Relaxed structures from a DFT study of OH adsorbed on fluorinated rutile SnO2(110), with 4.7 terminal F and 4.7 bridging F per nm²

They can include metastable forms and reference structures, such as a clean host or a free molecule. Learned potentials proposed many of the starting structures, and made any amorphous part.

A slab (F24HO85Sn48, net moment 1 μB), relaxed in r2SCAN+rVV10 with the first 78 atoms held:
158
Lattice="11.7086 0 0 4.0184 10.9974 0 0 0 31" pbc="T T F"
F 2.622 1.834 5.001
F 5.241 3.667 5.001
F 7.865 5.499 5.001
F 10.487 7.33 5.001
F 13.108 9.16 5.001
F 4.019 10.996 5
F 7.162 0.92 5.77
F 9.783 2.751 5.77
F 12.404 4.586 5.769
F 3.317 6.419 5.77
F 5.939 8.251 5.77
F 8.559 10.085 5.769
Sn 11.705 0.003 6.897
Sn 2.618 1.837 6.897
Sn 5.239 3.67 6.898
Sn 7.86 5.502 6.898
Sn 10.481 7.336 6.897
Sn 13.102 9.168 6.897
O 9.626 0.186 7.003
O 4.697 1.655 7.011
O 12.247 2.019 7.004
O 7.318 3.487 7.01
O 3.159 3.853 7.006
O 9.939 5.321 7.011
O 5.781 5.686 7.006
O 12.559 7.154 7.012
O 8.402 7.519 7.005
O 3.473 8.987 7.01
O 11.023 9.352 7.005
O 6.094 10.82 7.011
Sn 5.851 0.004 7.1
Sn 8.472 1.837 7.101
Sn 11.093 3.67 7.098
Sn 13.714 5.503 7.1
Sn 4.627 7.336 7.1
Sn 7.248 9.169 7.099
O 7.161 0.921 8.353
O 9.782 2.755 8.352
O 12.402 4.587 8.352
O 3.316 6.42 8.352
O 5.937 8.254 8.352
O 8.558 10.087 8.352
O 11.704 0.006 8.982
O 2.617 1.838 8.983
O 5.239 3.671 8.984
O 7.86 5.503 8.984
O 10.481 7.336 8.983
O 13.102 9.17 8.983
Sn 1.308 0.92 10.277
Sn 3.929 2.753 10.277
Sn 6.55 4.586 10.278
Sn 9.171 6.419 10.278
Sn 11.792 8.252 10.277
Sn 14.413 10.085 10.277
O 9.217 0.771 10.363
Sn 7.162 0.921 10.416
O 5.106 1.071 10.364
O 11.839 2.604 10.364
Sn 9.783 2.753 10.415
O 7.727 2.903 10.363
O 2.751 4.437 10.364
Sn 12.404 4.586 10.414
O 10.348 4.736 10.364
O 5.373 6.27 10.362
Sn 3.317 6.42 10.415
O 12.969 6.569 10.362
O 7.994 8.103 10.363
Sn 5.938 8.252 10.415
O 3.882 8.402 10.363
O 10.614 9.936 10.362
Sn 8.559 10.085 10.415
O 6.503 10.235 10.362
O 11.706 0.004 11.594
O 2.618 1.837 11.595
O 5.239 3.671 11.595
O 7.86 5.504 11.595
O 10.482 7.336 11.595
O 13.102 9.169 11.594
O 7.163 0.912 12.446
O 9.789 2.749 12.445
O 12.415 4.586 12.451
O 3.319 6.412 12.455
O 5.944 8.248 12.455
O 8.556 10.077 12.451
Sn 2.622 1.838 13.618
Sn 5.242 3.666 13.631
Sn 7.864 5.499 13.631
Sn 10.48 7.332 13.62
O 9.647 0.158 13.671
O 4.677 1.686 13.662
O 12.271 1.977 13.712
O 7.297 3.519 13.669
O 3.188 3.822 13.688
O 9.918 5.35 13.661
O 5.808 5.648 13.695
O 12.54 7.189 13.705
O 8.423 7.482 13.688
O 3.456 9.012 13.657
Sn 13.116 9.172 13.662
O 11.056 9.314 13.712
O 6.066 10.851 13.708
Sn 15.715 10.99 13.662
Sn 5.85 -0.001 13.757
Sn 8.472 1.835 13.753
Sn 11.1 3.67 13.751
Sn 2.011 5.505 13.781
Sn 4.63 7.332 13.767
Sn 7.245 9.166 13.78
O 7.139 0.949 15.042
O 9.766 2.786 15.036
O 12.399 4.579 15.056
O 3.324 6.428 15.072
O 5.927 8.248 15.071
O 8.567 10.086 15.055
O 2.67 1.84 15.67
O 5.262 3.648 15.699
O 7.876 5.474 15.699
O 10.467 7.282 15.672
O 13.167 9.178 15.741
O 15.69 10.946 15.745
O 9.236 0.749 16.898
Sn 1.346 0.905 16.859
Sn 11.795 8.214 16.864
O 11.869 2.554 16.986
Sn 3.951 2.746 16.96
O 2.795 4.389 17.032
Sn 6.551 4.586 16.95
O 5.396 6.239 17.045
Sn 9.171 6.397 16.961
O 12.945 6.548 17.001
O 8.024 8.046 17.031
O 10.647 9.887 16.979
O 6.531 10.25 16.991
Sn 7.172 0.902 17.111
O 5.11 1.096 17.09
Sn 9.794 2.74 17.097
O 7.714 2.93 17.094
Sn 12.424 4.553 17.142
O 10.32 4.737 17.102
O 3.853 8.443 17.142
Sn 8.584 10.057 17.141
Sn 3.312 6.42 17.158
Sn 5.94 8.258 17.157
Sn 14.399 10.101 17.183
F 2.625 1.825 18.242
F 10.491 7.322 18.245
F 0.27 0.018 18.307
F 5.255 3.671 18.291
F 7.854 5.491 18.293
F 12.993 8.951 18.296
F 7.393 0.772 19.01
F 9.856 2.45 19.012
F 12.408 4.509 19.041
F 8.616 10.056 19.04
F 3.3 6.362 19.056
F 5.996 8.252 19.054
H 9.731 0.738 19.392
O 14.015 10.774 19.372

A slab (F24HO85Sn48, net moment 1 μB), relaxed in r2SCAN+rVV10 with the first 78 atoms held:
158
Lattice="11.7086 0 0 4.0184 10.9974 0 0 0 31" pbc="T T F"
F 2.622 1.834 5.001
F 5.241 3.667 5.001
F 7.865 5.499 5.001
F 10.487 7.33 5.001
F 13.108 9.16 5.001
F 4.019 10.996 5
F 7.162 0.92 5.77
F 9.783 2.751 5.77
F 12.404 4.586 5.769
F 3.317 6.419 5.77
F 5.939 8.251 5.77
F 8.559 10.085 5.769
Sn 11.705 0.003 6.897
Sn 2.618 1.837 6.897
Sn 5.239 3.67 6.898
Sn 7.86 5.502 6.898
Sn 10.481 7.336 6.897
Sn 13.102 9.168 6.897
O 9.626 0.186 7.003
O 4.697 1.655 7.011
O 12.247 2.019 7.004
O 7.318 3.487 7.01
O 3.159 3.853 7.006
O 9.939 5.321 7.011
O 5.781 5.686 7.006
O 12.559 7.154 7.012
O 8.402 7.519 7.005
O 3.473 8.987 7.01
O 11.023 9.352 7.005
O 6.094 10.82 7.011
Sn 5.851 0.004 7.1
Sn 8.472 1.837 7.101
Sn 11.093 3.67 7.098
Sn 13.714 5.503 7.1
Sn 4.627 7.336 7.1
Sn 7.248 9.169 7.099
O 7.161 0.921 8.353
O 9.782 2.755 8.352
O 12.402 4.587 8.352
O 3.316 6.42 8.352
O 5.937 8.254 8.352
O 8.558 10.087 8.352
O 11.704 0.006 8.982
O 2.617 1.838 8.983
O 5.239 3.671 8.984
O 7.86 5.503 8.984
O 10.481 7.336 8.983
O 13.102 9.17 8.983
Sn 1.308 0.92 10.277
Sn 3.929 2.753 10.277
Sn 6.55 4.586 10.278
Sn 9.171 6.419 10.278
Sn 11.792 8.252 10.277
Sn 14.413 10.085 10.277
O 9.217 0.771 10.363
Sn 7.162 0.921 10.416
O 5.106 1.071 10.364
O 11.839 2.604 10.364
Sn 9.783 2.753 10.415
O 7.727 2.903 10.363
O 2.751 4.437 10.364
Sn 12.404 4.586 10.414
O 10.348 4.736 10.364
O 5.373 6.27 10.362
Sn 3.317 6.42 10.415
O 12.969 6.569 10.362
O 7.994 8.103 10.363
Sn 5.938 8.252 10.415
O 3.882 8.402 10.363
O 10.614 9.936 10.362
Sn 8.559 10.085 10.415
O 6.503 10.235 10.362
O 11.706 0.004 11.594
O 2.618 1.837 11.595
O 5.239 3.671 11.595
O 7.86 5.504 11.595
O 10.482 7.336 11.595
O 13.102 9.169 11.594
O 7.168 0.916 12.445
O 8.56 10.077 12.445
O 9.794 2.753 12.451
O 12.406 4.579 12.455
O 3.323 6.415 12.455
O 5.934 8.244 12.451
Sn 0.001 0.004 13.618
Sn 2.621 1.833 13.631
Sn 5.242 3.666 13.631
Sn 7.859 5.499 13.62
O 9.65 0.144 13.712
O 4.676 1.685 13.669
O 12.275 1.988 13.687
O 7.297 3.517 13.661
O 3.187 3.815 13.695
O 9.919 5.356 13.705
O 5.802 5.649 13.688
O 12.543 7.179 13.658
Sn 10.495 7.339 13.663
O 8.435 7.481 13.712
O 3.445 9.018 13.707
Sn 13.094 9.157 13.662
O 11.044 9.322 13.671
O 6.074 10.85 13.662
Sn 5.851 0.002 13.753
Sn 8.478 1.837 13.752
Sn 11.098 3.672 13.781
Sn 2.008 5.499 13.766
Sn 4.624 7.332 13.78
Sn 7.247 9.164 13.757
O 7.144 0.953 15.036
O 8.536 10.113 15.042
O 9.778 2.746 15.057
O 12.412 4.595 15.072
O 3.306 6.414 15.07
O 5.946 8.253 15.055
O 0.048 0.007 15.67
O 2.641 1.815 15.699
O 5.255 3.641 15.699
O 7.846 5.449 15.672
O 10.546 7.345 15.741
O 13.069 9.113 15.745
Sn 3.93 2.753 16.95
Sn 9.173 6.381 16.864
O 10.633 9.913 16.898
Sn 14.452 10.07 16.859
O 9.248 0.721 16.985
Sn 1.33 0.913 16.96
O 11.882 2.556 17.033
O 2.774 4.406 17.045
Sn 6.55 4.564 16.961
O 10.324 4.715 17.001
O 5.402 6.213 17.032
O 8.025 8.054 16.979
O 3.91 8.417 16.991
Sn 7.172 0.906 17.098
O 5.093 1.097 17.094
Sn 9.802 2.72 17.142
O 7.699 2.903 17.102
O 12.94 6.61 17.142
Sn 5.963 8.224 17.141
Sn 8.569 10.067 17.11
O 6.507 10.26 17.089
Sn 12.399 4.587 17.158
Sn 3.318 6.425 17.156
Sn 11.778 8.268 17.183
F 7.87 5.489 18.245
F 4.022 10.989 18.242
F 2.634 1.838 18.291
F 5.233 3.658 18.293
F 10.372 7.118 18.296
F 13.376 9.182 18.307
F 7.236 0.615 19.012
F 9.787 2.675 19.042
F 5.994 8.224 19.04
F 8.788 9.938 19.01
F 12.387 4.53 19.056
F 3.373 6.422 19.054
O 11.393 8.942 19.372
H 11.127 9.903 19.391

A slab (F24HO85Sn48, net moment 1 μB), relaxed in r2SCAN+rVV10 with the first 78 atoms held:
158
Lattice="11.7086 0 0 4.0184 10.9974 0 0 0 31" pbc="T T F"
F 2.622 1.834 5.001
F 5.241 3.667 5.001
F 7.865 5.499 5.001
F 10.487 7.33 5.001
F 13.108 9.16 5.001
F 4.019 10.996 5
F 7.162 0.92 5.77
F 9.783 2.751 5.77
F 12.404 4.586 5.769
F 3.317 6.419 5.77
F 5.939 8.251 5.77
F 8.559 10.085 5.769
Sn 11.705 0.003 6.897
Sn 2.618 1.837 6.897
Sn 5.239 3.67 6.898
Sn 7.86 5.502 6.898
Sn 10.481 7.336 6.897
Sn 13.102 9.168 6.897
O 9.626 0.186 7.003
O 4.697 1.655 7.011
O 12.247 2.019 7.004
O 7.318 3.487 7.01
O 3.159 3.853 7.006
O 9.939 5.321 7.011
O 5.781 5.686 7.006
O 12.559 7.154 7.012
O 8.402 7.519 7.005
O 3.473 8.987 7.01
O 11.023 9.352 7.005
O 6.094 10.82 7.011
Sn 5.851 0.004 7.1
Sn 8.472 1.837 7.101
Sn 11.093 3.67 7.098
Sn 13.714 5.503 7.1
Sn 4.627 7.336 7.1
Sn 7.248 9.169 7.099
O 7.161 0.921 8.353
O 9.782 2.755 8.352
O 12.402 4.587 8.352
O 3.316 6.42 8.352
O 5.937 8.254 8.352
O 8.558 10.087 8.352
O 11.704 0.006 8.982
O 2.617 1.838 8.983
O 5.239 3.671 8.984
O 7.86 5.503 8.984
O 10.481 7.336 8.983
O 13.102 9.17 8.983
Sn 1.308 0.92 10.277
Sn 3.929 2.753 10.277
Sn 6.55 4.586 10.278
Sn 9.171 6.419 10.278
Sn 11.792 8.252 10.277
Sn 14.413 10.085 10.277
O 9.217 0.771 10.363
Sn 7.162 0.921 10.416
O 5.106 1.071 10.364
O 11.839 2.604 10.364
Sn 9.783 2.753 10.415
O 7.727 2.903 10.363
O 2.751 4.437 10.364
Sn 12.404 4.586 10.414
O 10.348 4.736 10.364
O 5.373 6.27 10.362
Sn 3.317 6.42 10.415
O 12.969 6.569 10.362
O 7.994 8.103 10.363
Sn 5.938 8.252 10.415
O 3.882 8.402 10.363
O 10.614 9.936 10.362
Sn 8.559 10.085 10.415
O 6.503 10.235 10.362
O 11.706 0.004 11.594
O 2.618 1.837 11.595
O 5.239 3.671 11.595
O 7.86 5.504 11.595
O 10.482 7.336 11.595
O 13.102 9.169 11.594
O 7.154 0.925 12.446
O 9.78 2.761 12.444
O 12.407 4.598 12.451
O 3.31 6.424 12.455
O 5.936 8.26 12.455
O 8.55 10.085 12.451
Sn 11.703 0.009 13.63
Sn 2.614 1.838 13.619
Sn 10.483 7.34 13.619
Sn 13.1 9.174 13.631
O 9.648 0.156 13.668
O 4.673 1.698 13.712
O 12.268 1.99 13.66
O 7.298 3.517 13.671
Sn 5.247 3.682 13.663
O 3.187 3.821 13.705
O 9.907 5.357 13.712
Sn 7.846 5.499 13.663
O 5.799 5.661 13.658
O 12.541 7.19 13.687
O 8.423 7.481 13.708
O 3.447 9.025 13.694
O 11.045 9.322 13.662
O 6.067 10.851 13.688
Sn 5.846 0.005 13.757
Sn 8.47 1.838 13.753
Sn 11.096 3.676 13.751
Sn 13.718 5.507 13.781
Sn 4.625 7.34 13.767
Sn 7.244 9.167 13.78
O 7.18 0.89 15.042
O 9.807 2.727 15.036
O 12.395 4.584 15.056
O 3.327 6.424 15.072
O 5.929 8.244 15.07
O 8.562 10.093 15.055
O 11.684 0.029 15.698
O 2.563 1.842 15.672
O 5.27 3.727 15.742
O 7.796 5.491 15.746
O 10.502 7.383 15.67
O 13.091 9.198 15.699
Sn 3.893 2.769 16.864
O 7.712 2.928 16.899
Sn 9.17 6.461 16.859
Sn 14.414 10.087 16.95
Sn 1.287 0.928 16.961
O 5.071 1.117 16.979
O 2.724 4.421 17.001
O 10.312 4.782 16.986
O 12.939 6.626 17.032
O 8.018 8.124 16.991
Sn 11.793 8.276 16.96
O 3.86 8.434 17.045
O 6.46 10.282 17.032
O 9.239 0.75 17.094
Sn 7.148 0.936 17.111
O 11.83 2.578 17.101
Sn 9.774 2.769 17.097
Sn 12.379 4.616 17.142
O 5.402 6.229 17.142
O 10.641 9.931 17.089
Sn 8.541 10.118 17.141
Sn 6.56 4.567 17.184
Sn 3.316 6.414 17.158
Sn 5.944 8.252 17.157
F 2.608 1.851 18.245
F 10.472 7.347 18.242
F 11.693 0.003 18.293
F 4.997 3.642 18.296
F 7.967 5.755 18.307
F 13.109 9.184 18.291
F 7.102 1.186 19.01
F 9.523 2.927 19.012
F 12.333 4.616 19.041
F 8.552 10.147 19.04
F 3.257 6.423 19.056
F 5.959 8.305 19.055
H 7.871 3.394 19.391
O 7.06 3.974 19.372

A slab (F24HO85Sn48, net moment 1 μB), relaxed in r2SCAN+rVV10 with the first 78 atoms held:
158
Lattice="11.7086 0 0 4.0184 10.9974 0 0 0 31" pbc="T T F"
F 2.622 1.834 5.001
F 5.241 3.667 5.001
F 7.865 5.499 5.001
F 10.487 7.33 5.001
F 13.108 9.16 5.001
F 4.019 10.996 5
F 7.162 0.92 5.77
F 9.783 2.751 5.77
F 12.404 4.586 5.769
F 3.317 6.419 5.77
F 5.939 8.251 5.77
F 8.559 10.085 5.769
Sn 11.705 0.003 6.897
Sn 2.618 1.837 6.897
Sn 5.239 3.67 6.898
Sn 7.86 5.502 6.898
Sn 10.481 7.336 6.897
Sn 13.102 9.168 6.897
O 9.626 0.186 7.003
O 4.697 1.655 7.011
O 12.247 2.019 7.004
O 7.318 3.487 7.01
O 3.159 3.853 7.006
O 9.939 5.321 7.011
O 5.781 5.686 7.006
O 12.559 7.154 7.012
O 8.402 7.519 7.005
O 3.473 8.987 7.01
O 11.023 9.352 7.005
O 6.094 10.82 7.011
Sn 5.851 0.004 7.1
Sn 8.472 1.837 7.101
Sn 11.093 3.67 7.098
Sn 13.714 5.503 7.1
Sn 4.627 7.336 7.1
Sn 7.248 9.169 7.099
O 7.161 0.921 8.353
O 9.782 2.755 8.352
O 12.402 4.587 8.352
O 3.316 6.42 8.352
O 5.937 8.254 8.352
O 8.558 10.087 8.352
O 11.704 0.006 8.982
O 2.617 1.838 8.983
O 5.239 3.671 8.984
O 7.86 5.503 8.984
O 10.481 7.336 8.983
O 13.102 9.17 8.983
Sn 1.308 0.92 10.277
Sn 3.929 2.753 10.277
Sn 6.55 4.586 10.278
Sn 9.171 6.419 10.278
Sn 11.792 8.252 10.277
Sn 14.413 10.085 10.277
O 9.217 0.771 10.363
Sn 7.162 0.921 10.416
O 5.106 1.071 10.364
O 11.839 2.604 10.364
Sn 9.783 2.753 10.415
O 7.727 2.903 10.363
O 2.751 4.437 10.364
Sn 12.404 4.586 10.414
O 10.348 4.736 10.364
O 5.373 6.27 10.362
Sn 3.317 6.42 10.415
O 12.969 6.569 10.362
O 7.994 8.103 10.363
Sn 5.938 8.252 10.415
O 3.882 8.402 10.363
O 10.614 9.936 10.362
Sn 8.559 10.085 10.415
O 6.503 10.235 10.362
O 11.706 0.004 11.594
O 2.618 1.837 11.595
O 5.239 3.671 11.595
O 7.86 5.504 11.595
O 10.482 7.336 11.595
O 13.102 9.169 11.594
O 7.165 0.925 12.451
O 9.795 2.763 12.463
O 12.403 4.588 12.468
O 3.316 6.421 12.467
O 5.932 8.25 12.467
O 8.547 10.079 12.456
Sn 11.705 0.005 13.633
Sn 2.616 1.838 13.63
Sn 5.239 3.672 13.629
Sn 7.86 5.505 13.634
Sn 10.481 7.335 13.63
Sn 13.104 9.17 13.628
Sn 5.845 0.001 13.732
O 9.649 0.157 13.704
O 4.675 1.686 13.705
Sn 8.483 1.846 13.745
O 12.27 1.986 13.718
O 7.297 3.521 13.707
O 3.185 3.817 13.721
O 9.915 5.353 13.72
O 5.806 5.653 13.717
O 12.536 7.19 13.722
O 8.424 7.487 13.713
O 3.45 9.022 13.719
O 11.044 9.321 13.702
O 6.07 10.851 13.716
Sn 11.097 3.673 13.79
Sn 13.715 5.504 13.78
Sn 4.625 7.335 13.785
Sn 7.24 9.164 13.772
O 7.161 0.921 15.039
O 9.771 2.741 15.102
O 12.404 4.585 15.095
O 3.318 6.42 15.091
O 5.946 8.256 15.101
O 8.567 10.092 15.073
O 11.694 0.014 15.726
O 2.627 1.819 15.716
O 5.256 3.654 15.714
O 7.862 5.498 15.724
O 10.465 7.355 15.715
O 13.091 9.197 15.714
Sn 3.919 2.77 16.948
Sn 11.801 8.242 16.949
Sn 1.306 0.924 16.97
Sn 6.543 4.592 16.969
Sn 9.174 6.419 16.97
Sn 14.414 10.078 16.972
Sn 7.163 0.923 17.053
O 5.1 1.11 17.114
O 11.856 2.57 17.095
O 7.68 2.907 17.141
O 2.771 4.409 17.073
O 10.321 4.766 17.09
O 5.396 6.24 17.088
O 12.947 6.599 17.067
O 8.032 8.09 17.132
O 3.863 8.436 17.082
O 10.649 9.922 17.107
Sn 8.556 10.082 17.124
O 6.503 10.276 17.127
O 9.198 0.725 17.167
Sn 9.786 2.759 17.181
Sn 12.404 4.589 17.173
Sn 3.315 6.422 17.17
Sn 5.934 8.25 17.179
F 11.7 0.005 18.31
F 2.635 1.838 18.304
F 5.232 3.661 18.308
F 7.861 5.497 18.309
F 10.488 7.354 18.304
F 13.103 9.148 18.306
F 9.713 2.718 19.087
F 12.396 4.586 19.075
F 3.315 6.425 19.072
F 5.972 8.281 19.084
F 8.783 10.26 19.091
O 6.684 0.84 19.248
H 5.894 0.168 19.324
F 7.716 0.135 19.93

A slab (F24HO85Sn48, net moment 1 μB), relaxed in r2SCAN+rVV10 with the first 78 atoms held:
158
Lattice="11.7086 0 0 4.0184 10.9974 0 0 0 31" pbc="T T F"
F 2.622 1.834 5.001
F 5.241 3.667 5.001
F 7.865 5.499 5.001
F 10.487 7.33 5.001
F 13.108 9.16 5.001
F 4.019 10.996 5
F 7.162 0.92 5.77
F 9.783 2.751 5.77
F 12.404 4.586 5.769
F 3.317 6.419 5.77
F 5.939 8.251 5.77
F 8.559 10.085 5.769
Sn 11.705 0.003 6.897
Sn 2.618 1.837 6.897
Sn 5.239 3.67 6.898
Sn 7.86 5.502 6.898
Sn 10.481 7.336 6.897
Sn 13.102 9.168 6.897
O 9.626 0.186 7.003
O 4.697 1.655 7.011
O 12.247 2.019 7.004
O 7.318 3.487 7.01
O 3.159 3.853 7.006
O 9.939 5.321 7.011
O 5.781 5.686 7.006
O 12.559 7.154 7.012
O 8.402 7.519 7.005
O 3.473 8.987 7.01
O 11.023 9.352 7.005
O 6.094 10.82 7.011
Sn 5.851 0.004 7.1
Sn 8.472 1.837 7.101
Sn 11.093 3.67 7.098
Sn 13.714 5.503 7.1
Sn 4.627 7.336 7.1
Sn 7.248 9.169 7.099
O 7.161 0.921 8.353
O 9.782 2.755 8.352
O 12.402 4.587 8.352
O 3.316 6.42 8.352
O 5.937 8.254 8.352
O 8.558 10.087 8.352
O 11.704 0.006 8.982
O 2.617 1.838 8.983
O 5.239 3.671 8.984
O 7.86 5.503 8.984
O 10.481 7.336 8.983
O 13.102 9.17 8.983
Sn 1.308 0.92 10.277
Sn 3.929 2.753 10.277
Sn 6.55 4.586 10.278
Sn 9.171 6.419 10.278
Sn 11.792 8.252 10.277
Sn 14.413 10.085 10.277
O 9.217 0.771 10.363
Sn 7.162 0.921 10.416
O 5.106 1.071 10.364
O 11.839 2.604 10.364
Sn 9.783 2.753 10.415
O 7.727 2.903 10.363
O 2.751 4.437 10.364
Sn 12.404 4.586 10.414
O 10.348 4.736 10.364
O 5.373 6.27 10.362
Sn 3.317 6.42 10.415
O 12.969 6.569 10.362
O 7.994 8.103 10.363
Sn 5.938 8.252 10.415
O 3.882 8.402 10.363
O 10.614 9.936 10.362
Sn 8.559 10.085 10.415
O 6.503 10.235 10.362
O 11.706 0.004 11.594
O 2.618 1.837 11.595
O 5.239 3.671 11.595
O 7.86 5.504 11.595
O 10.482 7.336 11.595
O 13.102 9.169 11.594
O 3.318 6.412 12.445
O 5.944 8.248 12.444
O 7.164 0.913 12.456
O 9.789 2.75 12.455
O 12.401 4.579 12.451
O 8.57 10.085 12.451
Sn 0 0 13.63
Sn 2.617 1.834 13.62
Sn 10.486 7.336 13.618
Sn 13.106 9.165 13.631
O 9.653 0.149 13.694
O 4.677 1.691 13.706
O 12.268 1.983 13.687
O 7.301 3.513 13.658
Sn 5.253 3.674 13.663
O 3.193 3.816 13.712
O 9.912 5.353 13.708
Sn 7.852 5.492 13.663
O 5.802 5.657 13.671
O 12.54 7.184 13.662
O 8.426 7.476 13.712
O 3.452 9.018 13.668
O 11.051 9.321 13.687
O 6.073 10.849 13.661
Sn 5.856 0.007 13.781
Sn 8.475 1.834 13.767
Sn 11.09 3.667 13.779
Sn 13.713 5.498 13.756
Sn 4.627 7.334 13.753
Sn 7.255 9.169 13.752
O 3.295 6.448 15.042
O 5.921 8.284 15.036
O 7.17 0.929 15.072
O 9.773 2.749 15.07
O 12.413 4.587 15.054
O 8.554 10.078 15.057
O 2.604 1.784 15.672
O 5.304 3.68 15.742
O 7.827 5.448 15.746
O 10.533 7.34 15.67
O 13.126 9.148 15.698
O 4.031 10.974 15.698
Sn 3.931 2.716 16.864
O 5.391 6.247 16.9
Sn 9.21 6.405 16.859
Sn 14.415 10.085 16.95
O 9.241 0.74 17.046
Sn 1.307 0.899 16.961
O 5.082 1.05 17.001
O 11.869 2.548 17.032
O 2.783 4.389 16.98
O 10.377 4.752 16.99
O 8.024 8.053 16.986
Sn 11.815 8.246 16.96
O 10.658 9.889 17.033
O 7.699 2.945 17.142
Sn 12.429 4.559 17.14
Sn 3.326 6.402 17.11
O 12.973 6.595 17.088
Sn 5.949 8.238 17.097
O 3.869 8.429 17.093
Sn 8.578 10.052 17.142
O 6.475 10.235 17.101
Sn 7.157 0.922 17.158
Sn 9.785 2.76 17.156
Sn 6.536 4.603 17.183
F 2.628 1.823 18.245
F 10.49 7.323 18.242
F 5.129 3.453 18.296
F 8.136 5.517 18.307
F 13.12 9.17 18.291
F 15.718 10.99 18.293
F 12.46 4.559 19.04
F 3.544 6.275 19.01
F 6.012 7.948 19.012
F 8.562 10.009 19.042
F 7.144 0.866 19.056
F 9.839 2.756 19.054
O 6.157 5.274 19.372
H 5.887 6.235 19.391
